Relaxed structures from a DFT study of an adlayer of SiH3 on Mo/Si-terminated tetragonal MoSi2(110)

They can include metastable forms and reference structures, such as a clean host or a free molecule. Learned potentials proposed many of the starting structures, and made any amorphous part.

A slab (H12Mo28Si60), relaxed in rev-vdW-DF2 with the first 42 atoms held:
100
Lattice="12.0174 0 0 -6.0044 10.4182 0 0 0 25" pbc="T T F"
Si 10.746 0.245 6
Mo 8.155 0.744 6
Si 5.564 1.243 6
Si 3.021 1.733 6
Mo 0.43 2.232 6
Si 9.857 2.732 6
Si 7.314 3.222 6
Mo 4.723 3.721 6
Si 2.132 4.22 6
Si -0.411 4.71 6
Mo -3.002 5.209 6
Si 6.424 5.708 6
Si 3.881 6.198 6
Mo 1.29 6.697 6
Si -1.301 7.197 6
Si -3.844 7.686 6
Mo 5.583 8.186 6
Si 2.992 8.685 6
Si 0.449 9.175 6
Mo -2.142 9.674 6
Si -4.733 10.173 6
Mo 0 0 8.274
Si 9.426 0.499 8.274
Si 6.884 0.989 8.274
Mo 4.293 1.488 8.274
Si 1.702 1.988 8.274
Si -0.841 2.477 8.274
Mo 8.585 2.977 8.274
Si 5.994 3.476 8.274
Si 3.451 3.966 8.274
Mo 0.86 4.465 8.274
Si -1.731 4.964 8.274
Si 7.744 5.454 8.274
Mo 5.153 5.953 8.274
Si 2.562 6.452 8.274
Si 0.019 6.942 8.274
Mo -2.572 7.441 8.274
Si 6.854 7.941 8.274
Si 4.312 8.431 8.274
Mo 1.721 8.93 8.274
Si -0.871 9.429 8.274
Si -3.413 9.919 8.274
Si 10.753 0.255 10.529
Si 5.555 1.26 10.536
Mo 0.428 2.225 10.516
Mo 4.72 3.723 10.511
Mo 9.013 5.18 10.515
Si 3.892 6.202 10.547
Mo 1.291 6.726 10.547
Si -3.827 7.683 10.543
Mo 5.596 8.206 10.537
Si 2.996 8.692 10.549
Mo 8.154 0.752 10.553
Si 3.001 1.746 10.573
Si 9.88 2.735 10.562
Si 7.295 3.229 10.561
Si 2.139 4.225 10.576
Si -0.409 4.711 10.574
Si 6.434 5.704 10.562
Si -1.302 7.194 10.556
Si 0.427 9.178 10.582
Mo -2.142 9.696 10.556
Si -4.704 10.184 10.577
Si 9.493 0.486 12.723
Si 6.797 0.978 12.742
Mo 0.861 4.463 12.717
Mo 5.165 5.967 12.704
Mo -2.573 7.391 12.69
Mo -6.003 10.416 12.744
Mo 4.298 1.548 12.751
Si 1.671 2.024 12.84
Mo 8.578 2.942 12.757
Si 5.947 3.529 12.828
Si -1.767 4.942 12.826
Si 7.781 5.426 12.83
Si 2.605 6.412 12.751
Si 6.905 7.85 12.762
Si 4.287 8.395 12.775
Mo 1.75 8.973 12.791
Si -0.893 9.396 12.84
Si -0.779 2.501 12.85
Si 3.483 3.992 12.865
Si -0.043 6.862 12.882
Si -3.447 9.817 12.98
H -0.019 0.133 14.597
H 4.468 1.681 14.588
H 8.582 3.049 14.633
H 1.91 8.967 14.638
Si 8.26 1.396 14.748
Si 5.761 8.883 14.766
Si 3.45 0.375 14.915
Si 1.088 7.507 14.852
H 9.383 0.888 15.606
H 7.029 1.341 15.611
H 2.078 6.687 15.621
H 6.936 8.467 15.61
H 2.354 1.051 15.691
H 4.56 8.81 15.667
H 0.021 7.956 15.809
H -1.682 10.018 15.85

A slab (H15Mo28Si61), relaxed in rev-vdW-DF2 with the first 42 atoms held:
104
Lattice="12.0174 0 0 -6.0044 10.4182 0 0 0 25" pbc="T T F"
Si 10.746 0.245 6
Mo 8.155 0.744 6
Si 5.564 1.243 6
Si 3.021 1.733 6
Mo 0.43 2.232 6
Si 9.857 2.732 6
Si 7.314 3.222 6
Mo 4.723 3.721 6
Si 2.132 4.22 6
Si -0.411 4.71 6
Mo -3.002 5.209 6
Si 6.424 5.708 6
Si 3.881 6.198 6
Mo 1.29 6.697 6
Si -1.301 7.197 6
Si -3.844 7.686 6
Mo 5.583 8.186 6
Si 2.992 8.685 6
Si 0.449 9.175 6
Mo -2.142 9.674 6
Si -4.733 10.173 6
Mo 0 0 8.274
Si 9.426 0.499 8.274
Si 6.884 0.989 8.274
Mo 4.293 1.488 8.274
Si 1.702 1.988 8.274
Si -0.841 2.477 8.274
Mo 8.585 2.977 8.274
Si 5.994 3.476 8.274
Si 3.451 3.966 8.274
Mo 0.86 4.465 8.274
Si -1.731 4.964 8.274
Si 7.744 5.454 8.274
Mo 5.153 5.953 8.274
Si 2.562 6.452 8.274
Si 0.019 6.942 8.274
Mo -2.572 7.441 8.274
Si 6.854 7.941 8.274
Si 4.312 8.431 8.274
Mo 1.721 8.93 8.274
Si -0.871 9.429 8.274
Si -3.413 9.919 8.274
Si 3.02 1.737 10.533
Mo 0.43 2.248 10.532
Si 9.855 2.744 10.535
Mo 9.011 5.206 10.501
Mo 5.595 8.181 10.507
Si 0.452 9.184 10.54
Mo -2.133 9.684 10.535
Si -4.737 10.175 10.537
Si 10.742 0.245 10.558
Mo 8.15 0.759 10.558
Si 5.585 1.248 10.577
Si 7.297 3.234 10.557
Mo 4.711 3.733 10.571
Si 2.144 4.231 10.565
Si -0.436 4.717 10.565
Si 6.445 5.715 10.565
Si 3.88 6.216 10.576
Mo 1.3 6.694 10.565
Si -1.3 7.194 10.559
Si -3.849 7.686 10.563
Si 3.022 8.68 10.558
Mo 0.004 0.015 12.692
Mo 4.292 1.451 12.748
Si 1.733 1.911 12.738
Mo 8.595 3.015 12.736
Mo -2.575 7.442 12.698
Mo 1.72 8.913 12.727
Si -3.469 9.874 12.747
Si 9.449 0.45 12.803
Si -0.911 2.438 12.761
Si 6.027 3.48 12.79
Mo 0.845 4.428 12.75
Si -1.789 4.996 12.828
Si 7.772 5.487 12.844
Mo 5.17 5.991 12.757
Si -0.021 6.884 12.806
Si 6.841 7.96 12.847
Si 4.37 8.467 12.827
Si -0.835 9.309 12.802
Si 6.847 0.925 12.947
Si 3.398 3.865 12.91
Si 2.584 6.388 12.896
H 4.244 1.558 14.601
H 8.79 3.111 14.584
H 0.828 4.521 14.601
H 5.306 6.127 14.621
H 1.517 9.103 14.556
Si 0.488 2.869 14.753
Si -1.792 10.306 14.783
Si 7.793 1.807 14.907
Si 4.352 4.789 14.876
Si 2.107 7.591 14.902
H 1.642 2.359 15.576
H 3.165 5.333 15.63
H -3.014 10.049 15.613
H 8.692 0.944 15.739
H -0.696 2.901 15.68
H 3.344 7.915 15.686
H -0.599 10.105 15.685
H 6.779 2.459 15.791
H 5.198 4.001 15.82
H 1.031 7.095 15.817

A slab (H15Mo28Si61), relaxed in rev-vdW-DF2 with the first 42 atoms held:
104
Lattice="12.0174 0 0 -6.0044 10.4182 0 0 0 25" pbc="T T F"
Si 10.746 0.245 6
Mo 8.155 0.744 6
Si 5.564 1.243 6
Si 3.021 1.733 6
Mo 0.43 2.232 6
Si 9.857 2.732 6
Si 7.314 3.222 6
Mo 4.723 3.721 6
Si 2.132 4.22 6
Si -0.411 4.71 6
Mo -3.002 5.209 6
Si 6.424 5.708 6
Si 3.881 6.198 6
Mo 1.29 6.697 6
Si -1.301 7.197 6
Si -3.844 7.686 6
Mo 5.583 8.186 6
Si 2.992 8.685 6
Si 0.449 9.175 6
Mo -2.142 9.674 6
Si -4.733 10.173 6
Mo 0 0 8.274
Si 9.426 0.499 8.274
Si 6.884 0.989 8.274
Mo 4.293 1.488 8.274
Si 1.702 1.988 8.274
Si -0.841 2.477 8.274
Mo 8.585 2.977 8.274
Si 5.994 3.476 8.274
Si 3.451 3.966 8.274
Mo 0.86 4.465 8.274
Si -1.731 4.964 8.274
Si 7.744 5.454 8.274
Mo 5.153 5.953 8.274
Si 2.562 6.452 8.274
Si 0.019 6.942 8.274
Mo -2.572 7.441 8.274
Si 6.854 7.941 8.274
Si 4.312 8.431 8.274
Mo 1.721 8.93 8.274
Si -0.871 9.429 8.274
Si -3.413 9.919 8.274
Mo 0.443 2.252 10.542
Si -0.414 4.714 10.521
Mo 9.006 5.206 10.529
Si 6.413 5.708 10.526
Mo 1.278 6.694 10.513
Mo 5.587 8.177 10.504
Si 0.46 9.178 10.53
Mo -2.139 9.681 10.527
Si -4.745 10.178 10.524
Si 10.73 0.24 10.581
Mo 8.169 0.752 10.556
Si 5.587 1.237 10.574
Si 3.019 1.74 10.558
Si 9.86 2.732 10.553
Si 7.296 3.225 10.579
Mo 4.709 3.72 10.567
Si 2.155 4.228 10.577
Si 3.855 6.205 10.567
Si -1.301 7.202 10.582
Si -3.851 7.69 10.586
Si 3.011 8.688 10.572
Si -0.867 2.493 12.747
Mo 0.854 4.483 12.737
Si -1.665 5.032 12.725
Si 7.682 5.55 12.736
Mo 5.148 5.984 12.736
Mo -2.572 7.446 12.749
Mo 1.712 8.883 12.747
Si -0.815 9.353 12.741
Si -3.496 9.844 12.716
Mo 6.001 10.408 12.685
Si 6.92 1.009 12.833
Mo 4.287 1.412 12.757
Si 1.718 1.876 12.842
Mo 8.599 3.06 12.764
Si 5.984 3.444 12.834
Si 2.556 6.461 12.813
Si 0.073 6.935 12.843
Si 4.319 8.445 12.803
Si 6.773 7.969 12.862
Si 3.404 3.879 12.98
Si 9.517 0.626 13.13
H 4.288 1.45 14.601
H 8.585 3.042 14.611
H 0.761 4.628 14.591
H 5.293 6.148 14.575
H 1.526 8.73 14.571
Si 8.87 4.737 14.727
Si -2.018 10.183 14.728
Si 0.854 2.963 14.804
Si 4.206 4.907 14.92
Si 2.696 9.899 14.962
H -0.347 2.618 15.632
H -1.926 4.788 15.602
H 7.725 5.143 15.617
H 3.128 5.666 15.639
H -0.895 9.753 15.633
H -3.257 10.178 15.582
H 2.069 2.856 15.69
H 3.733 9.068 15.661
H 5.023 4.119 15.895
H 7.899 0.251 15.966

A slab (H15Mo28Si61), relaxed in rev-vdW-DF2 with the first 42 atoms held:
104
Lattice="12.0174 0 0 -6.0044 10.4182 0 0 0 25" pbc="T T F"
Si 10.746 0.245 6
Mo 8.155 0.744 6
Si 5.564 1.243 6
Si 3.021 1.733 6
Mo 0.43 2.232 6
Si 9.857 2.732 6
Si 7.314 3.222 6
Mo 4.723 3.721 6
Si 2.132 4.22 6
Si -0.411 4.71 6
Mo -3.002 5.209 6
Si 6.424 5.708 6
Si 3.881 6.198 6
Mo 1.29 6.697 6
Si -1.301 7.197 6
Si -3.844 7.686 6
Mo 5.583 8.186 6
Si 2.992 8.685 6
Si 0.449 9.175 6
Mo -2.142 9.674 6
Si -4.733 10.173 6
Mo 0 0 8.274
Si 9.426 0.499 8.274
Si 6.884 0.989 8.274
Mo 4.293 1.488 8.274
Si 1.702 1.988 8.274
Si -0.841 2.477 8.274
Mo 8.585 2.977 8.274
Si 5.994 3.476 8.274
Si 3.451 3.966 8.274
Mo 0.86 4.465 8.274
Si -1.731 4.964 8.274
Si 7.744 5.454 8.274
Mo 5.153 5.953 8.274
Si 2.562 6.452 8.274
Si 0.019 6.942 8.274
Mo -2.572 7.441 8.274
Si 6.854 7.941 8.274
Si 4.312 8.431 8.274
Mo 1.721 8.93 8.274
Si -0.871 9.429 8.274
Si -3.413 9.919 8.274
Mo 8.158 0.741 10.508
Si 3.026 1.733 10.533
Mo 0.431 2.244 10.528
Si 9.842 2.735 10.531
Si -0.417 4.713 10.536
Mo -3 5.224 10.525
Si 6.422 5.722 10.528
Mo 5.58 8.185 10.503
Si 10.735 0.246 10.568
Si 5.583 1.232 10.572
Si 7.303 3.221 10.559
Mo 4.717 3.739 10.565
Si 2.149 4.227 10.563
Si 3.865 6.223 10.572
Mo 1.297 6.701 10.571
Si -1.288 7.199 10.563
Si -3.866 7.696 10.567
Si 3.011 8.69 10.563
Si 0.44 9.191 10.577
Mo -2.136 9.662 10.566
Si -4.731 10.172 10.562
Mo 0.003 0.021 12.704
Mo 4.293 1.493 12.742
Si -0.913 2.418 12.727
Mo 8.577 2.996 12.692
Mo 0.844 4.417 12.745
Si 7.659 5.432 12.718
Mo 5.155 5.998 12.742
Mo 1.727 8.959 12.743
Si 6.927 1.006 12.82
Si 1.745 1.895 12.755
Si 6.021 3.439 12.82
Si -1.711 4.893 12.764
Si -0.006 6.902 12.806
Mo -2.603 7.388 12.753
Si 6.808 7.99 12.835
Si 4.342 8.489 12.812
Si -3.436 9.869 12.818
Si 9.399 0.527 12.863
Si 3.403 3.88 12.876
Si 2.575 6.396 12.927
Si -0.84 9.31 13.011
H 4.13 1.62 14.584
H 0.798 4.502 14.594
H 5.306 6.138 14.607
H -2.669 7.477 14.603
H 1.607 9.164 14.584
Si 0.6 2.823 14.742
Si -2.822 5.791 14.753
Si 4.704 0.097 14.938
Si 4.436 4.747 14.853
Si 2.139 7.622 14.914
H 1.756 2.448 15.633
H -0.633 2.715 15.594
H 7.942 5.634 15.569
H 5.934 0.427 15.735
H 5.337 3.93 15.728
H 3.265 5.226 15.673
H -1.682 5.478 15.682
H 3.399 7.9 15.677
H 1.061 7.167 15.848
H -2.401 10.063 15.848

A slab (H15Mo28Si61), relaxed in rev-vdW-DF2 with the first 42 atoms held:
104
Lattice="12.0174 0 0 -6.0044 10.4182 0 0 0 25" pbc="T T F"
Si 10.746 0.245 6
Mo 8.155 0.744 6
Si 5.564 1.243 6
Si 3.021 1.733 6
Mo 0.43 2.232 6
Si 9.857 2.732 6
Si 7.314 3.222 6
Mo 4.723 3.721 6
Si 2.132 4.22 6
Si -0.411 4.71 6
Mo -3.002 5.209 6
Si 6.424 5.708 6
Si 3.881 6.198 6
Mo 1.29 6.697 6
Si -1.301 7.197 6
Si -3.844 7.686 6
Mo 5.583 8.186 6
Si 2.992 8.685 6
Si 0.449 9.175 6
Mo -2.142 9.674 6
Si -4.733 10.173 6
Mo 0 0 8.274
Si 9.426 0.499 8.274
Si 6.884 0.989 8.274
Mo 4.293 1.488 8.274
Si 1.702 1.988 8.274
Si -0.841 2.477 8.274
Mo 8.585 2.977 8.274
Si 5.994 3.476 8.274
Si 3.451 3.966 8.274
Mo 0.86 4.465 8.274
Si -1.731 4.964 8.274
Si 7.744 5.454 8.274
Mo 5.153 5.953 8.274
Si 2.562 6.452 8.274
Si 0.019 6.942 8.274
Mo -2.572 7.441 8.274
Si 6.854 7.941 8.274
Si 4.312 8.431 8.274
Mo 1.721 8.93 8.274
Si -0.871 9.429 8.274
Si -3.413 9.919 8.274
Mo 8.141 0.724 10.54
Si 7.328 3.214 10.543
Mo 4.723 3.706 10.535
Si 2.126 4.217 10.537
Mo -2.989 5.233 10.542
Mo 1.302 6.696 10.516
Si -3.832 7.697 10.52
Mo 5.587 8.187 10.528
Si 2.991 8.68 10.519
Mo -2.141 9.687 10.515
Si 10.733 0.243 10.556
Si 5.576 1.234 10.569
Si 3.001 1.739 10.556
Mo 0.412 2.226 10.567
Si 9.863 2.74 10.585
Si -0.422 4.719 10.584
Si 6.429 5.706 10.575
Si 3.879 6.189 10.58
Si -1.271 7.194 10.562
Si 0.427 9.18 10.564
Si -4.718 10.17 10.568
Mo 4.281 1.512 12.75
Mo 8.591 2.976 12.703
Si 3.405 4.025 12.748
Mo 5.16 5.959 12.743
Mo -2.561 7.495 12.728
Si 6.918 7.868 12.721
Si 4.238 8.365 12.724
Mo 1.718 8.901 12.732
Si 9.423 0.471 12.769
Si 1.694 1.944 12.797
Si 6.061 3.541 12.76
Mo 0.878 4.503 12.756
Si 7.765 5.447 12.811
Si 0.035 6.963 12.819
Si -0.888 9.443 12.82
Si -3.38 9.928 12.827
Mo 6.006 10.323 12.755
Si 6.864 1.077 12.936
Si -1.705 4.883 12.937
Si 2.52 6.46 12.852
Si -0.929 2.329 13.035
H 4.221 1.445 14.597
H 1.057 4.603 14.609
H -2.711 7.705 14.555
H 1.785 8.696 14.569
H 6.025 10.336 14.605
Si 4.68 3.085 14.747
Si 5.7 8.655 14.72
Si 0.111 3.261 14.919
Si -2.192 6.137 14.891
Si 1.456 10.328 14.889
H 5.884 2.949 15.642
H 3.593 3.668 15.606
H 6.837 8.217 15.606
H 4.478 8.641 15.598
H 8.613 0.323 15.748
H 1.024 2.388 15.724
H -0.94 6.414 15.672
H -0.915 3.857 15.839
H -3.278 5.697 15.821
H 0.236 10.169 15.751

A slab (H18Mo28Si62), relaxed in rev-vdW-DF2 with the first 42 atoms held:
108
Lattice="12.0174 0 0 -6.0044 10.4182 0 0 0 25" pbc="T T F"
Si 10.746 0.245 6
Mo 8.155 0.744 6
Si 5.564 1.243 6
Si 3.021 1.733 6
Mo 0.43 2.232 6
Si 9.857 2.732 6
Si 7.314 3.222 6
Mo 4.723 3.721 6
Si 2.132 4.22 6
Si -0.411 4.71 6
Mo -3.002 5.209 6
Si 6.424 5.708 6
Si 3.881 6.198 6
Mo 1.29 6.697 6
Si -1.301 7.197 6
Si -3.844 7.686 6
Mo 5.583 8.186 6
Si 2.992 8.685 6
Si 0.449 9.175 6
Mo -2.142 9.674 6
Si -4.733 10.173 6
Mo 0 0 8.274
Si 9.426 0.499 8.274
Si 6.884 0.989 8.274
Mo 4.293 1.488 8.274
Si 1.702 1.988 8.274
Si -0.841 2.477 8.274
Mo 8.585 2.977 8.274
Si 5.994 3.476 8.274
Si 3.451 3.966 8.274
Mo 0.86 4.465 8.274
Si -1.731 4.964 8.274
Si 7.744 5.454 8.274
Mo 5.153 5.953 8.274
Si 2.562 6.452 8.274
Si 0.019 6.942 8.274
Mo -2.572 7.441 8.274
Si 6.854 7.941 8.274
Si 4.312 8.431 8.274
Mo 1.721 8.93 8.274
Si -0.871 9.429 8.274
Si -3.413 9.919 8.274
Mo 8.152 0.749 10.544
Si 3.019 1.737 10.53
Mo 0.435 2.25 10.526
Si 9.856 2.74 10.53
Mo -3.005 5.221 10.539
Mo 5.593 8.181 10.503
Si 0.464 9.181 10.521
Mo -2.138 9.676 10.545
Si -4.74 10.174 10.526
Si 10.737 0.246 10.55
Si 5.593 1.249 10.569
Si 7.303 3.235 10.555
Mo 4.713 3.727 10.574
Si 2.146 4.231 10.561
Si -0.433 4.716 10.556
Si 6.448 5.72 10.583
Si 3.877 6.214 10.573
Mo 1.302 6.692 10.558
Si -1.293 7.194 10.566
Si -3.856 7.679 10.582
Si 3.024 8.677 10.556
Mo -0.002 0.019 12.676
Mo 4.293 1.428 12.748
Si 1.732 1.915 12.733
Mo 8.605 2.978 12.726
Mo 0.843 4.424 12.745
Mo 5.157 5.991 12.75
Mo 1.723 8.908 12.72
Si -0.789 9.355 12.703
Si -3.5 9.886 12.738
Si 9.447 0.44 12.795
Si -0.91 2.423 12.756
Si 6.021 3.434 12.775
Si -1.749 4.947 12.784
Si -0.009 6.893 12.812
Mo -2.539 7.514 12.791
Si 6.818 7.972 12.836
Si 4.363 8.467 12.824
Si 3.399 3.861 12.909
Si 2.579 6.385 12.893
Si 6.859 0.928 12.999
Si 7.666 5.36 13.06
H 4.273 1.496 14.604
H 8.862 3.044 14.556
H 0.824 4.527 14.595
H 5.247 6.138 14.609
H -2.289 7.419 14.628
H 1.509 9.1 14.552
Si -1.971 10.24 14.71
Si 0.48 2.878 14.75
Si 7.811 1.791 14.936
Si 4.338 4.779 14.874
Si 2.1 7.593 14.902
Si -3.513 6.333 14.978
H -0.796 9.79 15.543
H 1.63 2.358 15.57
H 3.14 5.303 15.623
H -3.176 10.132 15.602
H 8.716 0.91 15.743
H -0.709 2.907 15.672
H 3.335 7.909 15.693
H 5.215 4.021 15.817
H 1.02 7.092 15.811
H 7.534 7.174 15.756
H 6.874 2.52 15.85
H -2.689 5.491 15.906

A slab (H18Mo28Si62), relaxed in rev-vdW-DF2 with the first 42 atoms held:
108
Lattice="12.0174 0 0 -6.0044 10.4182 0 0 0 25" pbc="T T F"
Si 10.746 0.245 6
Mo 8.155 0.744 6
Si 5.564 1.243 6
Si 3.021 1.733 6
Mo 0.43 2.232 6
Si 9.857 2.732 6
Si 7.314 3.222 6
Mo 4.723 3.721 6
Si 2.132 4.22 6
Si -0.411 4.71 6
Mo -3.002 5.209 6
Si 6.424 5.708 6
Si 3.881 6.198 6
Mo 1.29 6.697 6
Si -1.301 7.197 6
Si -3.844 7.686 6
Mo 5.583 8.186 6
Si 2.992 8.685 6
Si 0.449 9.175 6
Mo -2.142 9.674 6
Si -4.733 10.173 6
Mo 0 0 8.274
Si 9.426 0.499 8.274
Si 6.884 0.989 8.274
Mo 4.293 1.488 8.274
Si 1.702 1.988 8.274
Si -0.841 2.477 8.274
Mo 8.585 2.977 8.274
Si 5.994 3.476 8.274
Si 3.451 3.966 8.274
Mo 0.86 4.465 8.274
Si -1.731 4.964 8.274
Si 7.744 5.454 8.274
Mo 5.153 5.953 8.274
Si 2.562 6.452 8.274
Si 0.019 6.942 8.274
Mo -2.572 7.441 8.274
Si 6.854 7.941 8.274
Si 4.312 8.431 8.274
Mo 1.721 8.93 8.274
Si -0.871 9.429 8.274
Si -3.413 9.919 8.274
Si 10.747 0.245 10.524
Mo 8.15 0.735 10.527
Si 5.552 1.24 10.53
Si -0.401 4.72 10.526
Mo -2.998 5.208 10.531
Si 6.424 5.71 10.525
Mo 1.294 6.715 10.525
Si -3.833 7.686 10.53
Mo 5.588 8.192 10.546
Si 2.994 8.691 10.53
Si 3.016 1.746 10.575
Mo 0.439 2.237 10.575
Si 9.858 2.733 10.569
Si 7.309 3.219 10.576
Mo 4.722 3.735 10.565
Si 2.155 4.23 10.573
Si 3.859 6.198 10.568
Si -1.278 7.187 10.567
Si 0.429 9.183 10.554
Mo -2.15 9.665 10.563
Si -4.707 10.182 10.565
Si 9.484 0.536 12.727
Si 6.83 1.053 12.737
Mo 4.307 1.484 12.748
Mo 8.588 2.963 12.734
Mo 0.858 4.508 12.74
Si -1.678 4.888 12.734
Si 7.671 5.373 12.748
Mo -2.575 7.349 12.745
Si 6.919 7.869 12.714
Si 4.236 8.401 12.736
Mo 1.726 8.981 12.745
Mo 6 10.374 12.743
Si -0.856 2.458 12.819
Si 5.979 3.454 12.839
Mo 5.172 6.008 12.757
Si 2.524 6.49 12.842
Si 0.052 6.961 12.842
Si -0.863 9.374 12.801
Si 1.732 1.888 12.9
Si 3.406 3.914 12.964
Si -3.445 9.811 12.998
H 11.935 0.045 14.618
H 4.492 1.545 14.606
H 0.65 4.678 14.586
H 5.412 5.995 14.597
H -2.571 7.384 14.598
H 1.744 8.947 14.601
Si 7.99 0.225 14.73
Si -2.868 5.717 14.737
Si 5.777 8.805 14.728
Si 3.523 0.231 14.946
Si 1.058 3.093 14.871
Si 4.192 4.904 14.931
H 9.213 0.308 15.597
H 6.844 0.624 15.619
H -1.728 5.287 15.622
H 3.18 5.749 15.65
H 7.923 5.692 15.61
H 6.967 8.386 15.552
H 4.574 8.595 15.6
H -0.089 2.612 15.708
H -1.57 9.765 15.737
H 2.259 3.264 15.756
H 2.531 0.861 15.879
H 4.98 4.078 15.901

A slab (H18Mo28Si62), relaxed in rev-vdW-DF2 with the first 42 atoms held:
108
Lattice="12.0174 0 0 -6.0044 10.4182 0 0 0 25" pbc="T T F"
Si 10.746 0.245 6
Mo 8.155 0.744 6
Si 5.564 1.243 6
Si 3.021 1.733 6
Mo 0.43 2.232 6
Si 9.857 2.732 6
Si 7.314 3.222 6
Mo 4.723 3.721 6
Si 2.132 4.22 6
Si -0.411 4.71 6
Mo -3.002 5.209 6
Si 6.424 5.708 6
Si 3.881 6.198 6
Mo 1.29 6.697 6
Si -1.301 7.197 6
Si -3.844 7.686 6
Mo 5.583 8.186 6
Si 2.992 8.685 6
Si 0.449 9.175 6
Mo -2.142 9.674 6
Si -4.733 10.173 6
Mo 0 0 8.274
Si 9.426 0.499 8.274
Si 6.884 0.989 8.274
Mo 4.293 1.488 8.274
Si 1.702 1.988 8.274
Si -0.841 2.477 8.274
Mo 8.585 2.977 8.274
Si 5.994 3.476 8.274
Si 3.451 3.966 8.274
Mo 0.86 4.465 8.274
Si -1.731 4.964 8.274
Si 7.744 5.454 8.274
Mo 5.153 5.953 8.274
Si 2.562 6.452 8.274
Si 0.019 6.942 8.274
Mo -2.572 7.441 8.274
Si 6.854 7.941 8.274
Si 4.312 8.431 8.274
Mo 1.721 8.93 8.274
Si -0.871 9.429 8.274
Si -3.413 9.919 8.274
Mo 8.146 0.751 10.547
Si 3.013 1.74 10.53
Mo 0.428 2.25 10.532
Si 9.853 2.746 10.538
Mo -2.991 5.224 10.549
Mo 5.591 8.178 10.503
Si 0.457 9.183 10.518
Mo -2.141 9.678 10.547
Si -4.747 10.177 10.523
Si 10.735 0.246 10.551
Si 5.586 1.251 10.571
Si 7.298 3.229 10.553
Mo 4.709 3.728 10.566
Si 2.145 4.231 10.563
Si -0.429 4.724 10.575
Si 6.442 5.715 10.556
Si 3.876 6.213 10.572
Mo 1.302 6.696 10.558
Si -1.291 7.19 10.564
Si -3.857 7.688 10.576
Si 3.023 8.678 10.553
Mo -0.006 0.01 12.677
Mo 4.279 1.426 12.75
Si 1.718 1.923 12.745
Mo 8.576 2.976 12.726
Mo 0.856 4.436 12.746
Mo 5.17 5.986 12.746
Mo 1.725 8.915 12.711
Si -0.792 9.35 12.72
Si -3.505 9.891 12.717
Si 9.442 0.438 12.797
Si -0.923 2.4 12.774
Si 6.019 3.461 12.783
Si 7.718 5.449 12.795
Si 0.001 6.91 12.795
Mo -2.576 7.517 12.787
Si 4.364 8.459 12.815
Si 3.402 3.862 12.9
Si 2.587 6.386 12.909
Si 6.819 7.968 12.856
Si 6.843 0.918 12.965
Si -1.722 4.867 12.981
H 1.531 9.097 14.542
H 4.253 1.498 14.609
H 8.752 3.063 14.577
H 0.908 4.541 14.592
H 5.326 6.107 14.608
H -2.832 7.527 14.623
Si -1.969 10.242 14.712
Si 0.452 2.925 14.759
Si 7.783 1.765 14.925
Si 4.375 4.771 14.867
Si -2.194 6.011 14.94
Si 2.2 7.617 14.899
H 1.557 2.359 15.608
H 3.19 5.307 15.63
H 3.474 7.972 15.607
H -0.804 9.802 15.564
H -3.19 10.117 15.577
H 8.698 0.891 15.727
H -0.755 3.039 15.655
H 6.793 2.418 15.836
H 5.229 3.981 15.803
H 8.706 5.52 15.811
H -1.002 6.356 15.78
H 1.182 7.147 15.886

A slab (H18Mo28Si62), relaxed in rev-vdW-DF2 with the first 42 atoms held:
108
Lattice="12.0174 0 0 -6.0044 10.4182 0 0 0 25" pbc="T T F"
Si 10.746 0.245 6
Mo 8.155 0.744 6
Si 5.564 1.243 6
Si 3.021 1.733 6
Mo 0.43 2.232 6
Si 9.857 2.732 6
Si 7.314 3.222 6
Mo 4.723 3.721 6
Si 2.132 4.22 6
Si -0.411 4.71 6
Mo -3.002 5.209 6
Si 6.424 5.708 6
Si 3.881 6.198 6
Mo 1.29 6.697 6
Si -1.301 7.197 6
Si -3.844 7.686 6
Mo 5.583 8.186 6
Si 2.992 8.685 6
Si 0.449 9.175 6
Mo -2.142 9.674 6
Si -4.733 10.173 6
Mo 0 0 8.274
Si 9.426 0.499 8.274
Si 6.884 0.989 8.274
Mo 4.293 1.488 8.274
Si 1.702 1.988 8.274
Si -0.841 2.477 8.274
Mo 8.585 2.977 8.274
Si 5.994 3.476 8.274
Si 3.451 3.966 8.274
Mo 0.86 4.465 8.274
Si -1.731 4.964 8.274
Si 7.744 5.454 8.274
Mo 5.153 5.953 8.274
Si 2.562 6.452 8.274
Si 0.019 6.942 8.274
Mo -2.572 7.441 8.274
Si 6.854 7.941 8.274
Si 4.312 8.431 8.274
Mo 1.721 8.93 8.274
Si -0.871 9.429 8.274
Si -3.413 9.919 8.274
Mo 8.156 0.741 10.504
Si 3.033 1.732 10.523
Mo 0.428 2.237 10.547
Si 9.843 2.735 10.527
Si 7.302 3.223 10.549
Si -0.415 4.714 10.528
Mo -3.001 5.228 10.52
Si 6.424 5.719 10.528
Si 10.725 0.248 10.573
Si 5.585 1.23 10.567
Mo 4.716 3.731 10.556
Si 2.154 4.225 10.555
Si 3.871 6.219 10.561
Mo 1.301 6.701 10.574
Si -1.287 7.202 10.554
Si -3.859 7.694 10.559
Mo 5.577 8.205 10.557
Si 3.01 8.7 10.569
Si 0.436 9.192 10.575
Mo -2.135 9.659 10.557
Si -4.72 10.171 10.56
Mo 4.297 1.484 12.729
Si 1.779 1.915 12.712
Si -0.931 2.439 12.737
Mo 8.577 3.003 12.677
Mo 0.853 4.415 12.744
Si -1.7 4.899 12.738
Si 7.667 5.404 12.734
Mo 5.164 5.961 12.735
Mo -2.591 7.378 12.749
Mo 1.718 8.957 12.74
Mo 0.03 0.06 12.777
Si 9.369 0.55 12.847
Si 6.916 1.014 12.826
Si 6.025 3.421 12.798
Si -0.016 6.905 12.786
Si 6.862 7.929 12.794
Si -3.418 9.87 12.822
Si 3.42 3.884 12.899
Si 2.586 6.371 12.88
Si 4.266 8.399 12.936
Si -0.844 9.319 13.018
H 0.282 0.01 14.618
H 4.118 1.605 14.574
H 0.808 4.487 14.611
H 5.361 6.058 14.587
H -2.605 7.461 14.601
H 1.599 9.167 14.59
Si 0.586 2.825 14.719
Si -2.925 5.801 14.744
Si 4.706 0.099 14.947
Si 4.458 4.686 14.868
Si 1.885 7.559 14.861
Si 5.086 9.322 14.932
H 1.752 2.354 15.548
H -0.626 2.704 15.601
H -1.797 5.329 15.62
H 7.864 5.791 15.615
H 5.387 3.83 15.675
H 0.714 7.132 15.698
H 3.099 7.643 15.742
H 4.087 10.144 15.693
H 5.925 0.446 15.755
H 3.377 5.195 15.778
H -2.407 10.063 15.848
H 5.874 8.456 15.866
